Relaxed structures: Pnnm PtO2(100) on P-4m2 InGaP2(112) [zincblende (110)]

3 cells of PtO2(100) on 1 of InGaP2(112), with [01-1] along [1-10]; the film is strained by +3.6% and +1.8% in the plane and −3.2% along its normal. The learned potential PET-MAD placed the film on the substrate, for up to three pairs of terminations. DFT then relaxed up to 6 Å on each side of the interface, with the rest of the substrate held and the rest of the film rigid, and the same atoms of each slab alone.

The interface (11 Ga, 11 In, 60 O, 22 P and 30 Pt atoms), relaxed in r2SCAN+rVV10:
134
Lattice="5.6352 0 0 0 8.0219 0 0 0 56" pbc="T T F"
P 4.179 1.657 6.654
P 3.953 5.893 6.809
In 5.257 3.819 7.317
Ga 5.234 7.747 7.382
In 2.818 1.778 8.83
Ga 2.808 5.791 8.906
P 1.402 7.706 8.873
P 1.413 3.874 9.05
P 4.22 5.732 10.853
P 4.183 1.892 11.003
Ga 5.616 3.798 10.974
In 5.619 7.838 10.978
P 1.409 3.742 12.868
Ga 2.818 1.822 12.953
In 2.818 5.833 12.953
P 1.409 7.925 13.038
P 4.226 1.762 14.874
In 0 3.854 14.959
P 4.226 5.945 15.043
Ga 0 7.865 14.959
P 1.409 7.805 16.879
In 2.818 1.875 16.964
P 1.409 3.966 17.049
Ga 2.818 5.886 16.964
P 4.226 5.826 18.884
Ga 0 3.906 18.969
In 0 7.917 18.969
P 4.226 1.987 19.054
P 1.409 3.846 20.89
Ga 2.818 1.927 20.974
In 2.818 5.938 20.974
P 1.409 0.007 21.059
P 4.226 1.893 22.853
In 5.614 3.984 22.93
Ga 5.603 7.997 22.985
P 4.201 6.067 23.139
P 1.387 7.951 24.903
In 2.884 1.966 24.974
P 1.37 4.05 25.005
Ga 2.644 6.014 24.992
Ga 5.315 4.152 26.683
P 4.628 1.967 26.835
P 3.458 5.561 27.225
In 1.012 0.573 27.367
O 4.065 6.897 27.885
O 2.136 2.256 28.112
O 0.459 4.849 28.203
Pt 3.793 1.447 28.887
Pt 2.184 4.194 28.857
Pt 0.211 6.691 28.899
O 3.975 3.429 29.449
O 5.572 0.603 29.552
O 2.037 6.102 29.559
O 0.962 3.263 30.424
O 2.782 0.576 30.469
O 4.705 5.912 30.556
Pt 1.034 1.341 31.127
Pt 4.822 4.005 31.143
Pt 2.946 6.695 31.193
O 4.873 2.057 31.729
O 2.989 4.723 31.731
O 1.106 7.414 31.744
O 2.052 2.056 32.689
O 0.177 4.731 32.711
O 3.93 7.403 32.757
Pt 3.864 1.334 33.304
Pt 1.984 4.006 33.299
Pt 0.106 6.686 33.31
O 0.037 0.611 33.894
O 3.794 3.284 33.894
O 1.915 5.958 33.894
O 2.858 0.611 34.879
O 0.98 3.285 34.879
O 4.737 5.959 34.879
Pt 1.042 1.329 35.475
Pt 4.799 4.003 35.475
Pt 2.921 6.677 35.475
O 4.86 2.047 36.068
O 2.981 4.721 36.068
O 1.103 7.395 36.068
O 2.042 2.045 37.06
O 0.164 4.719 37.06
O 3.921 7.393 37.06
Pt 3.859 1.328 37.652
Pt 1.981 4.002 37.652
Pt 0.103 6.676 37.652
O 0.037 0.611 38.25
O 3.794 3.284 38.25
O 1.915 5.958 38.25
O 2.858 0.611 39.235
O 0.98 3.285 39.235
O 4.737 5.959 39.235
Pt 1.042 1.329 39.831
Pt 4.799 4.003 39.831
Pt 2.921 6.677 39.831
O 4.86 2.047 40.424
O 2.981 4.721 40.424
O 1.103 7.395 40.424
O 2.042 2.045 41.416
O 0.164 4.719 41.416
O 3.921 7.393 41.416
Pt 3.859 1.328 42.008
Pt 1.981 4.002 42.008
Pt 0.103 6.676 42.008
O 0.037 0.611 42.606
O 3.794 3.284 42.606
O 1.915 5.958 42.606
O 2.858 0.611 43.591
O 0.98 3.285 43.591
O 4.737 5.959 43.591
Pt 1.042 1.329 44.187
Pt 4.799 4.003 44.187
Pt 2.921 6.677 44.187
O 4.879 2.06 44.81
O 3.001 4.734 44.81
O 1.123 7.408 44.81
O 2.054 2.054 45.746
O 0.176 4.728 45.746
O 3.933 7.402 45.746
Pt 3.859 1.329 46.371
Pt 1.981 4.003 46.371
Pt 0.103 6.676 46.371
O 0.02 0.595 47.019
O 3.776 3.269 47.019
O 1.898 5.943 47.019
O 2.873 0.624 47.932
O 0.994 3.298 47.932
O 4.751 5.972 47.932
Pt 1.052 1.34 48.523
Pt 4.809 4.014 48.523
Pt 2.931 6.688 48.523
O 5.085 2.209 49.337
O 3.207 4.883 49.337
O 1.328 7.557 49.337

The strained slab of Pnnm PtO2(100) alone (60 O and 30 Pt atoms), relaxed in r2SCAN+rVV10:
90
Lattice="5.6352 0 0 0 8.0219 0 0 0 34.56" pbc="T T F"
O 2.259 2.285 6.669
O 0.38 4.959 6.669
O 4.137 7.633 6.669
Pt 3.834 1.4 7.525
Pt 1.956 4.074 7.525
Pt 0.078 6.748 7.525
O 0.017 0.677 8.109
O 3.774 3.351 8.109
O 1.896 6.025 8.109
O 2.809 0.648 9.051
O 0.931 3.323 9.051
O 4.687 5.997 9.051
Pt 1.01 1.38 9.674
Pt 4.766 4.054 9.674
Pt 2.888 6.728 9.675
O 4.849 2.111 10.283
O 2.97 4.785 10.283
O 1.091 7.459 10.283
O 2.028 2.109 11.245
O 0.149 4.783 11.245
O 3.906 7.457 11.245
Pt 3.832 1.382 11.844
Pt 1.953 4.056 11.844
Pt 0.075 6.73 11.844
O 0.007 0.66 12.43
O 3.764 3.334 12.43
O 1.885 6.008 12.43
O 2.829 0.66 13.415
O 0.95 3.334 13.415
O 4.707 6.008 13.415
Pt 1.012 1.379 14.011
Pt 4.769 4.053 14.011
Pt 2.891 6.727 14.011
O 4.83 2.096 14.604
O 2.951 4.771 14.604
O 1.073 7.444 14.604
O 2.012 2.095 15.596
O 0.134 4.769 15.596
O 3.891 7.443 15.596
Pt 3.83 1.378 16.188
Pt 1.951 4.052 16.188
Pt 0.073 6.726 16.188
O 0.007 0.66 16.786
O 3.764 3.334 16.786
O 1.885 6.008 16.786
O 2.829 0.66 17.771
O 0.95 3.334 17.771
O 4.707 6.008 17.771
Pt 1.012 1.379 18.367
Pt 4.769 4.053 18.367
Pt 2.891 6.727 18.367
O 4.83 2.096 18.96
O 2.951 4.771 18.96
O 1.073 7.444 18.96
O 2.012 2.095 19.952
O 0.134 4.769 19.952
O 3.891 7.443 19.952
Pt 3.83 1.378 20.544
Pt 1.951 4.052 20.544
Pt 0.073 6.726 20.544
O 0.007 0.66 21.142
O 3.764 3.334 21.142
O 1.885 6.008 21.142
O 2.829 0.66 22.128
O 0.95 3.334 22.128
O 4.707 6.008 22.128
Pt 1.012 1.379 22.724
Pt 4.769 4.053 22.724
Pt 2.891 6.727 22.724
O 4.85 2.11 23.346
O 2.971 4.784 23.346
O 1.093 7.458 23.346
O 2.024 2.104 24.282
O 0.146 4.778 24.282
O 3.903 7.452 24.282
Pt 3.83 1.378 24.907
Pt 1.951 4.052 24.907
Pt 0.073 6.726 24.907
O 5.625 0.645 25.555
O 3.747 3.319 25.555
O 1.868 5.993 25.555
O 2.843 0.674 26.468
O 0.965 3.348 26.468
O 4.721 6.022 26.468
Pt 1.023 1.39 27.059
Pt 4.78 4.064 27.059
Pt 2.901 6.738 27.059
O 5.055 2.259 27.873
O 3.177 4.932 27.873
O 1.298 7.606 27.873
